Relaxed point defects in ZnAlAsSe (R3m)

Each is one defect in a periodic cell, named by the atoms that it adds and removes. Nearby atoms may have rearranged, and its site needn't be the most stable one. Unless it was free, the lattice is the bulk crystal's, which may come from another functional.

One Se vacancy (Al16As16Se15Zn16), relaxed in r2SCAN+rVV10:
63
Lattice="7.9937 -4.6152 -6.5216 0 9.2304 -6.5216 15.9875 9.2304 -6.5216" pbc="T T T"
As 21.967 10.376 -17.102
As 17.92 10.325 -17.03
Al 21.974 12.688 -16.341
Al 15.987 9.109 -16.043
Se 12.165 9.173 -13.884
Se 19.809 9.173 -13.884
Se 18.013 12.702 -13.913
Zn 14.57 8.222 -13.227
Zn 17.404 8.222 -13.227
Zn 7.993 4.621 -13.016
Zn 12.023 4.636 -13.025
Zn 19.951 4.636 -13.025
Zn 10.074 8.077 -13.031
Zn 21.901 8.077 -13.031
Zn 11.988 11.465 -12.999
Zn 19.986 11.465 -12.999
Zn 13.96 15.041 -13.001
Zn 15.987 11.908 -12.88
As 14.044 8.089 -10.747
As 17.93 8.089 -10.747
As 10.007 1.145 -10.581
As 7.993 4.596 -10.599
As 12.009 4.593 -10.607
As 15.987 4.62 -10.607
As 19.965 4.593 -10.607
As 10.003 8.049 -10.613
As 7.993 11.516 -10.567
As 11.979 11.531 -10.588
As 14.054 1.095 -10.508
As 15.987 11.534 -10.544
Al 12.04 6.924 -9.895
Al 19.934 6.924 -9.895
Al 7.993 0.021 -9.788
Al 14.013 3.436 -9.84
Al 17.962 3.436 -9.84
Al 10.001 3.458 -9.819
Al 7.993 6.902 -9.834
Al 15.987 6.942 -9.838
Al 9.989 10.347 -9.815
Al 13.968 10.35 -9.85
Al 18.006 10.35 -9.85
Al 11.971 13.838 -9.784
Se 7.993 -0.009 -7.356
Se 5.979 3.438 -7.376
Se 10.008 3.438 -7.376
Se 13.961 3.472 -7.391
Se 4.017 6.931 -7.418
Se 7.993 6.89 -7.385
Se 11.969 6.931 -7.418
Se 15.987 6.922 -7.392
Se 6.035 10.426 -7.39
Se 9.952 10.426 -7.39
Se 13.978 10.373 -7.407
Zn 7.993 2.319 -6.468
Zn 2.027 5.81 -6.479
Zn 7.993 9.206 -6.511
Zn 6.016 5.734 -6.435
Zn 9.971 5.734 -6.435
As 5.984 -1.182 -4.092
As 4.008 2.3 -4.067
Al 5.998 1.117 -3.294
Al 4.015 4.607 -3.263
Se 2.008 1.143 -0.886
